Relaxed structures from a DFT study of the aqueous cleavage of the Hf-O bond of Hf(OH)3-OY(OH)2(H2O) (a cluster model of doped or mixed HfO2) by OH⁻; 3 further explicit waters, hydrolysis

They can include metastable forms and fragments. Learned potentials proposed many of the starting structures.

The reactants' complex (14 H, 1 Hf, 11 O and 1 Y atoms, charge -1, singlet), relaxed in B3LYP-D4 in a continuum of water:
27
pbc="F F F"
O -1.495 2.516 0.807
Y 0.448 2.087 -0.13
O -0.32 1.439 -2.096
O 2.522 1.113 -0.983
O 0.573 0.212 1.169
Hf 0.188 -1.802 0.455
O -1.448 -1.7 1.761
O 1.412 -2.735 1.785
O -0.398 -3.541 -0.457
O 1.691 -1.342 -0.944
O 1.49 3.951 0.218
O -1.222 -0.783 -1.08
O -3.015 0.299 0.717
H -1.953 3.363 0.881
H 0.277 1.355 -2.853
H 2.297 0.123 -1.004
H 3.303 1.2 -0.417
H -1.986 -2.495 1.878
H 2.325 -2.966 1.569
H 1.697 -1.774 -1.809
H -1.045 -3.565 -1.174
H -0.846 0.019 -1.58
H 2.27 4.302 -0.231
H -1.999 -0.412 -0.592
H -2.489 1.147 0.796
H 0.24 0.357 2.067
H -2.516 -0.369 1.25

The products' complex (14 H, 1 Hf, 11 O and 1 Y atoms, charge -1, singlet), relaxed in B3LYP-D4 in a continuum of water:
27
pbc="F F F"
O -2.398 -1.299 -0.262
Y -1.527 -0.068 1.602
O -0.43 -1.94 1.983
O -1.722 1.608 -0.085
O 0.101 1.225 2.312
Hf 1.126 -0.513 -1.697
O 0.327 1.418 -1.652
O 2.859 0.47 -1.051
O 1.096 -1.872 -0.25
O 1.97 -1.284 -3.372
O -3.16 0.074 2.984
O -0.823 -1.049 -2.312
O 2.226 2.261 0.974
H -1.808 -1.227 -1.09
H 0.132 -2.01 2.767
H -2.52 1.565 -0.633
H -0.936 1.568 -0.732
H 0.946 2.119 -1.4
H 3.612 -0.077 -0.786
H 2.876 -1.039 -3.606
H 0.568 -1.925 0.593
H -1.271 -0.51 -2.979
H -3.13 0.289 3.926
H -2.519 -2.247 -0.104
H 2.462 1.606 0.274
H 0.506 0.989 3.159
H 1.436 1.87 1.439
